Relaxed structures: Cm ScAl3N4(010) [wurtzite (11-20)] on Cmc21 Y3GaO6(110)

2 cells of ScAl3N4(010) on 3 of Y3GaO6(110), with [001] along [001]; the film is strained by +4.9% and −3.5% in the plane and −0.1% along its normal. The learned potential PET-MAD placed the film on the substrate, for up to three pairs of terminations. DFT then relaxed up to 6 Å on each side of the interface, with the rest of the substrate held and the rest of the film rigid, and the same atoms of each slab alone.

The interface (72 Al, 18 Ga, 96 N, 108 O, 24 Sc and 54 Y atoms), relaxed in r2SCAN+rVV10:
372
Lattice="5.3959 0 0 0 21.22 0 0 0 53.76" pbc="T T F"
O 1.513 6.768 7.293
O 1.513 13.842 7.293
O 1.513 20.915 7.293
O 1.373 2.819 7.536
O 1.373 9.892 7.536
O 1.373 16.965 7.536
Y 2.256 4.748 7.574
Y 2.256 11.822 7.574
Y 2.256 18.895 7.574
Ga 2.205 1.254 8.025
Ga 2.205 8.328 8.025
Ga 2.205 15.401 8.025
O 3.992 1.378 8.355
O 3.992 8.451 8.355
O 3.992 15.525 8.355
O 3.93 4.736 8.838
O 3.93 11.809 8.838
O 3.93 18.882 8.838
Y 5.176 6.663 8.95
Y 5.176 13.736 8.95
Y 5.176 20.81 8.95
O 1.176 4.93 9.397
O 1.176 12.003 9.397
O 1.176 19.077 9.397
Y 5.353 3.001 9.483
Y 5.353 10.075 9.483
Y 5.353 17.148 9.483
O 1.268 1.089 9.714
O 1.268 8.162 9.714
O 1.268 15.235 9.714
O 3.994 6.801 10.847
O 3.994 13.874 10.847
O 3.994 20.948 10.847
Y 2.69 4.803 11.011
Y 2.69 11.876 11.011
Y 2.69 18.95 11.011
O 3.917 2.923 11.22
O 3.917 9.997 11.22
O 3.917 17.07 11.22
O 1.214 3.186 11.52
O 1.214 10.259 11.52
O 1.214 17.332 11.52
Y 2.436 1.34 11.621
Y 2.436 8.414 11.621
Y 2.436 15.487 11.621
O 1.395 6.394 12.236
O 1.395 13.467 12.236
O 1.395 20.541 12.236
Ga 4.977 6.576 12.397
Ga 4.977 13.649 12.397
Ga 4.977 20.723 12.397
O 4.008 5.096 13.001
O 4.008 12.169 13.001
O 4.008 19.242 13.001
Y 5.145 3.146 13.125
Y 5.145 10.22 13.125
Y 5.145 17.293 13.125
O 4.201 0.837 13.461
O 4.201 7.91 13.461
O 4.201 14.984 13.461
O 1.503 1.512 14
O 1.503 8.586 14
O 1.503 15.659 14
Y 2.447 6.276 14.336
Y 2.447 13.35 14.336
Y 2.447 20.423 14.336
O 1.31 4.327 14.46
O 1.31 11.4 14.46
O 1.31 18.474 14.46
Ga 2.279 2.847 15.064
Ga 2.279 9.92 15.064
Ga 2.279 16.993 15.064
O 4.099 3.04 15.218
O 4.099 10.113 15.218
O 4.099 17.186 15.218
Y 5.145 1.023 15.788
Y 5.145 8.097 15.788
Y 5.145 15.17 15.788
O 3.918 6.235 15.956
O 3.918 13.309 15.956
O 3.918 20.382 15.956
O 1.22 6.527 16.188
O 1.22 13.6 16.188
O 1.22 20.673 16.188
Y 0 4.613 16.472
Y 0 11.686 16.472
Y 0 18.759 16.472
O 1.31 2.587 16.642
O 1.31 9.661 16.642
O 1.31 16.734 16.642
O 4.008 1.337 17.715
O 4.008 8.41 17.715
O 4.008 15.483 17.715
Y 2.698 6.385 17.885
Y 2.698 13.458 17.885
Y 2.698 20.531 17.885
O 3.918 4.471 18.169
O 3.918 11.544 18.169
O 3.918 18.617 18.169
O 1.22 4.762 18.401
O 1.22 11.836 18.401
O 1.22 18.909 18.401
Y 2.447 2.901 18.569
Y 2.447 9.974 18.569
Y 2.447 17.047 18.569
O 1.402 0.884 19.139
O 1.402 7.958 19.139
O 1.402 15.031 19.139
Ga 4.977 1.077 19.293
Ga 4.977 8.151 19.293
Ga 4.977 15.224 19.293
O 4.008 6.67 19.897
O 4.008 13.744 19.897
O 4.008 20.817 19.897
Y 5.145 4.721 20.021
Y 5.145 11.794 20.021
Y 5.145 18.868 20.021
O 4.201 2.412 20.357
O 4.201 9.485 20.357
O 4.201 16.558 20.357
O 1.503 3.087 20.896
O 1.503 10.16 20.896
O 1.503 17.234 20.896
Y 2.447 0.778 21.232
Y 2.447 7.851 21.232
Y 2.447 14.924 21.232
O 1.31 5.902 21.356
O 1.31 12.975 21.356
O 1.31 20.049 21.356
Ga 2.253 11.499 21.934
Ga 2.284 18.577 21.943
Ga 2.276 4.399 21.964
O 4.084 4.663 22.078
O 4.058 11.614 22.124
O 4.097 18.769 22.113
Y 5.175 9.635 22.614
Y 5.103 2.58 22.73
Y 5.132 16.791 22.718
O 3.965 0.649 22.804
O 3.901 14.962 22.828
O 3.926 7.861 22.909
O 1.207 15.196 23.036
O 1.241 8.105 23.109
O 1.255 1.017 23.162
Y 5.348 13.338 23.266
Y 0.01 6.15 23.373
O 1.184 11.186 23.442
Y 0.03 20.325 23.441
O 1.27 4.179 23.533
O 1.305 18.352 23.513
O 3.817 2.914 24.399
O 3.926 17.093 24.623
O 3.801 13.057 24.747
Y 2.801 0.903 24.758
Y 2.749 7.805 24.839
Y 2.643 15.09 24.791
O 3.944 5.953 25.078
O 3.866 20.162 25.126
O 1.129 13.44 25.215
O 1.222 6.35 25.302
O 3.563 9.781 25.339
Y 2.356 11.611 25.25
Y 2.471 4.306 25.397
Y 2.33 18.54 25.495
O 1.146 20.426 25.497
O 1.256 16.63 25.926
Ga 4.872 16.753 26.217
O 2.155 2.256 26.376
O 4.127 15.156 26.629
Y 5.032 13.275 26.741
O 4.653 1.244 26.896
Y 5.219 6.338 26.916
Y 4.929 20.229 26.997
O 3.388 11.982 27.111
O 0.588 4.324 27.244
O 3.603 7.825 27.207
Ga 3.949 9.787 27.222
O 0.354 10.307 27.239
O 3.944 18.093 27.225
Ga 0.571 2.413 27.254
Sc 3.216 1.725 28.36
N 1.27 18.743 28.402
N 1.02 7.665 28.513
N 3.042 5.229 28.72
Al 2.803 7.13 28.707
Al 1.075 9.542 28.684
N 0.843 13.226 28.749
Al 2.912 17.757 28.682
N 2.862 10.052 28.824
Sc 2.575 12.137 28.814
N 3.267 20.957 28.832
Al 1.407 4.333 28.907
N 1.351 2.434 28.982
Al 1.169 14.956 29.149
N 2.598 16.008 29.116
Al 1.654 20.299 29.226
N 4.029 2.543 30.116
Sc 0.355 17.691 30.052
Al 3.931 4.449 30.227
N 3.702 13.168 30.209
N 0.347 4.955 30.336
Sc 0.216 7.037 30.263
N 3.68 7.712 30.318
N 0.193 10.387 30.278
Al 0.033 12.432 30.281
N 3.827 18.409 30.279
Al 0.333 1.82 30.36
Al 3.787 9.61 30.37
Al 3.68 15.116 30.376
Al 4.052 20.313 30.404
N 0.415 21.055 30.398
N 0.072 15.616 30.456
Sc 3.021 1.797 31.762
Al 2.954 17.7 31.85
N 1.229 18.468 31.763
Al 1.161 4.357 31.945
N 2.97 5.05 31.891
Al 2.899 7.055 31.895
N 1.182 7.845 31.867
Al 1.107 9.746 31.894
N 2.927 10.281 31.927
Sc 2.87 12.393 31.912
N 0.917 13.041 31.883
N 3.054 20.885 31.934
N 1.079 2.432 31.971
Al 1.026 14.988 31.994
N 2.835 15.691 32.007
Al 1.238 20.359 32.003
Sc 0.288 17.676 33.431
Al 0.23 1.782 33.51
N 3.896 2.506 33.463
Al 3.838 4.417 33.5
N 0.264 4.944 33.514
Sc 0.252 7.054 33.487
N 3.709 7.719 33.493
Al 3.793 9.652 33.505
N 0.204 10.383 33.501
Al 0.174 12.378 33.508
N 3.861 13.152 33.497
Al 3.789 15.056 33.539
N 3.738 18.33 33.487
Al 3.849 20.267 33.53
N 0.257 20.985 33.521
N 0.205 15.572 33.563
Sc 2.952 1.732 35.101
N 1.018 2.404 35.101
Al 1.11 4.343 35.1
N 2.912 5.078 35.1
Al 2.908 7.09 35.101
N 1.199 7.836 35.102
Al 1.119 9.729 35.1
N 2.948 10.229 35.101
Sc 2.952 12.342 35.101
N 1.018 13.014 35.101
Al 1.11 14.953 35.1
N 2.912 15.688 35.1
Al 2.908 17.7 35.101
N 1.199 18.446 35.102
Al 1.119 20.338 35.1
N 2.948 20.84 35.101
Al 0.21 1.785 36.7
N 3.897 2.531 36.701
Al 3.817 4.423 36.699
N 0.25 4.925 36.7
Sc 0.254 7.037 36.701
N 3.716 7.709 36.7
Al 3.807 9.648 36.699
N 0.214 10.383 36.7
Al 0.21 12.395 36.7
N 3.897 13.141 36.701
Al 3.817 15.034 36.699
N 0.25 15.534 36.7
Sc 0.254 17.647 36.701
N 3.716 18.319 36.7
Al 3.807 20.258 36.699
N 0.214 20.993 36.7
Sc 2.952 1.732 38.3
N 1.018 2.404 38.299
Al 1.11 4.343 38.299
N 2.912 5.078 38.299
Al 2.908 7.09 38.3
N 1.199 7.836 38.3
Al 1.119 9.729 38.298
N 2.948 10.229 38.299
Sc 2.952 12.342 38.3
N 1.018 13.014 38.299
Al 1.11 14.953 38.299
N 2.912 15.688 38.299
Al 2.908 17.7 38.3
N 1.199 18.446 38.3
Al 1.119 20.338 38.298
N 2.948 20.84 38.299
Al 0.21 1.785 39.899
N 3.897 2.531 39.9
Al 3.817 4.423 39.898
N 0.25 4.925 39.898
Sc 0.254 7.037 39.899
N 3.716 7.709 39.899
Al 3.807 9.648 39.898
N 0.214 10.383 39.898
Al 0.21 12.395 39.899
N 3.897 13.141 39.9
Al 3.817 15.034 39.898
N 0.25 15.534 39.898
Sc 0.254 17.647 39.899
N 3.716 18.319 39.899
Al 3.807 20.258 39.898
N 0.214 20.993 39.898
Sc 2.952 1.732 41.498
N 1.018 2.404 41.498
Al 1.11 4.343 41.497
N 2.912 5.078 41.497
Al 2.908 7.09 41.498
N 1.199 7.836 41.499
Al 1.119 9.729 41.497
N 2.948 10.229 41.497
Sc 2.952 12.342 41.498
N 1.018 13.014 41.498
Al 1.11 14.953 41.497
N 2.912 15.688 41.497
Al 2.908 17.7 41.498
N 1.199 18.446 41.499
Al 1.119 20.338 41.497
N 2.948 20.84 41.497
Al 3.838 4.43 43.046
Al 3.821 9.655 43.041
Al 3.838 15.04 43.046
Al 3.821 20.265 43.041
Al 0.198 1.795 43.083
N 3.868 2.525 43.146
N 0.26 4.946 43.054
N 3.734 7.72 43.095
N 0.224 10.388 43.067
Al 0.198 12.405 43.083
N 3.868 13.135 43.146
N 0.26 15.556 43.054
N 3.734 18.33 43.095
N 0.224 20.998 43.067
Sc 0.283 7.053 43.156
Sc 0.283 17.663 43.156
N 2.939 10.277 44.621
N 2.939 20.887 44.621
N 1.008 2.491 44.687
Al 1.142 4.432 44.674
N 2.939 5.095 44.66
Al 2.968 7.108 44.747
Al 1.151 9.745 44.667
N 1.008 13.101 44.687
Al 1.142 15.042 44.674
N 2.939 15.705 44.66
Al 2.968 17.718 44.747
Al 1.151 20.355 44.667
Sc 2.914 1.779 44.817
N 1.23 7.85 44.811
Sc 2.914 12.389 44.817
N 1.23 18.46 44.811
Al 4.011 9.576 45.936
Al 4.011 20.186 45.936
Al 4.054 4.348 45.986
Al 4.054 14.958 45.986
Al 0.039 1.697 46.054
N 0.242 5.176 46.112
N 0.173 10.494 46.105
Al 0.039 12.307 46.054
N 0.242 15.786 46.112
N 0.173 21.104 46.105
N 3.849 7.805 46.247
N 3.849 18.415 46.247
N 3.916 2.595 46.386
N 3.916 13.205 46.386
Sc 0.328 7.117 46.495
Sc 0.328 17.727 46.495

The strained slab of Cm ScAl3N4(010) [wurtzite (11-20)] alone (72 Al, 96 N and 24 Sc atoms), relaxed in r2SCAN+rVV10:
192
Lattice="5.3959 0 0 0 21.22 0 0 0 32" pbc="T T F"
Sc 3.028 1.83 6.994
Sc 3.028 12.441 6.995
N 1.221 7.927 7.096
N 1.221 18.537 7.096
N 1.155 2.51 7.265
N 1.155 13.12 7.265
N 2.856 5.211 7.403
Al 2.739 7.022 7.428
N 2.928 10.514 7.416
N 2.856 15.821 7.403
Al 2.739 17.631 7.428
N 2.927 21.124 7.416
Al 1.349 9.676 7.529
Al 1.349 20.286 7.529
Al 1.308 4.28 7.579
Al 1.307 14.89 7.579
N 3.923 2.565 8.677
Sc 0.214 7.096 8.666
N 3.923 13.175 8.677
Sc 0.214 17.706 8.666
Al 0.258 1.81 8.752
Al 3.839 4.455 8.839
N 3.709 7.808 8.807
Al 3.837 9.746 8.838
Al 0.258 12.421 8.752
Al 3.838 15.066 8.839
N 3.709 18.418 8.807
Al 3.837 20.356 8.838
N 0.232 4.99 8.893
N 0.234 10.418 8.853
N 0.232 15.6 8.893
N 0.234 21.028 8.853
Sc 2.96 1.75 10.302
N 1.167 7.837 10.338
Sc 2.96 12.36 10.302
N 1.167 18.447 10.338
N 1.022 2.429 10.407
N 2.912 5.088 10.445
Al 2.897 7.103 10.411
N 1.022 13.039 10.407
N 2.913 15.698 10.447
Al 2.897 17.713 10.411
Al 1.11 4.36 10.475
Al 1.135 9.745 10.457
N 2.953 10.253 10.457
Al 1.11 14.971 10.475
Al 1.135 20.355 10.457
N 2.953 20.863 10.457
Al 0.203 1.779 11.993
N 3.868 2.515 11.965
Al 3.809 4.421 12.02
N 0.233 4.94 12.034
Sc 0.248 7.048 11.974
N 3.712 7.723 12.004
Al 3.805 9.658 12.022
N 0.211 10.381 12.018
Al 0.203 12.389 11.993
N 3.868 13.125 11.965
Al 3.809 15.031 12.021
N 0.233 15.55 12.034
Sc 0.249 17.658 11.974
N 3.712 18.333 12.004
Al 3.805 20.268 12.022
N 0.211 20.991 12.018
Sc 2.943 1.731 13.601
N 1.008 2.403 13.601
Al 1.1 4.342 13.6
N 2.902 5.077 13.601
Al 2.899 7.089 13.601
N 1.189 7.835 13.602
Al 1.11 9.728 13.6
N 2.938 10.229 13.601
Sc 2.943 12.341 13.601
N 1.008 13.013 13.601
Al 1.1 14.952 13.6
N 2.902 15.687 13.601
Al 2.899 17.699 13.601
N 1.189 18.445 13.602
Al 1.11 20.338 13.6
N 2.938 20.839 13.601
Al 0.201 1.784 15.201
N 3.888 2.53 15.201
Al 3.808 4.423 15.199
N 0.24 4.924 15.2
Sc 0.245 7.036 15.201
N 3.706 7.708 15.2
Al 3.798 9.647 15.2
N 0.204 10.382 15.2
Al 0.201 12.394 15.201
N 3.888 13.14 15.201
Al 3.808 15.033 15.199
N 0.24 15.534 15.2
Sc 0.245 17.646 15.201
N 3.706 18.318 15.2
Al 3.798 20.257 15.2
N 0.204 20.992 15.2
Sc 2.943 1.731 16.8
N 1.008 2.403 16.799
Al 1.1 4.342 16.799
N 2.902 5.077 16.799
Al 2.899 7.089 16.8
N 1.189 7.835 16.8
Al 1.11 9.728 16.799
N 2.938 10.229 16.799
Sc 2.943 12.341 16.8
N 1.008 13.013 16.799
Al 1.1 14.952 16.799
N 2.902 15.687 16.799
Al 2.899 17.699 16.8
N 1.189 18.445 16.8
Al 1.11 20.338 16.799
N 2.938 20.839 16.799
Al 0.201 1.784 18.399
N 3.888 2.53 18.4
Al 3.808 4.423 18.398
N 0.24 4.924 18.398
Sc 0.245 7.036 18.399
N 3.706 7.708 18.399
Al 3.798 9.647 18.398
N 0.204 10.382 18.398
Al 0.201 12.394 18.399
N 3.888 13.14 18.4
Al 3.808 15.033 18.398
N 0.24 15.534 18.398
Sc 0.245 17.646 18.399
N 3.706 18.318 18.399
Al 3.798 20.257 18.398
N 0.204 20.992 18.398
Sc 2.943 1.731 19.998
N 1.008 2.403 19.998
Al 1.1 4.342 19.997
N 2.902 5.077 19.997
Al 2.899 7.089 19.998
N 1.189 7.835 19.999
Al 1.11 9.728 19.997
N 2.938 10.229 19.997
Sc 2.943 12.341 19.998
N 1.008 13.013 19.998
Al 1.1 14.952 19.997
N 2.902 15.687 19.997
Al 2.899 17.699 19.998
N 1.189 18.445 19.999
Al 1.11 20.338 19.997
N 2.938 20.839 19.997
Al 3.829 4.429 21.546
Al 3.812 9.654 21.541
Al 3.829 15.039 21.546
Al 3.812 20.264 21.541
Al 0.189 1.794 21.583
N 3.859 2.524 21.646
N 0.251 4.945 21.555
N 3.725 7.719 21.596
N 0.215 10.387 21.567
Al 0.189 12.404 21.583
N 3.859 13.134 21.646
N 0.251 15.555 21.555
N 3.725 18.329 21.596
N 0.215 20.997 21.567
Sc 0.273 7.052 21.656
Sc 0.273 17.662 21.656
N 2.929 10.276 23.121
N 2.929 20.886 23.121
N 0.998 2.49 23.187
Al 1.133 4.431 23.174
N 2.93 5.094 23.16
Al 2.958 7.107 23.247
Al 1.142 9.744 23.167
N 0.998 13.1 23.187
Al 1.133 15.041 23.174
N 2.93 15.704 23.16
Al 2.958 17.717 23.247
Al 1.142 20.354 23.167
Sc 2.905 1.779 23.317
N 1.221 7.849 23.311
Sc 2.905 12.389 23.317
N 1.221 18.459 23.311
Al 4.001 9.575 24.436
Al 4.001 20.185 24.436
Al 4.045 4.347 24.486
Al 4.045 14.957 24.486
Al 0.03 1.696 24.554
N 0.233 5.176 24.612
N 0.164 10.493 24.605
Al 0.03 12.306 24.554
N 0.233 15.786 24.612
N 0.164 21.103 24.605
N 3.84 7.804 24.747
N 3.84 18.414 24.747
N 3.907 2.594 24.887
N 3.907 13.204 24.887
Sc 0.319 7.116 24.995
Sc 0.319 17.726 24.995
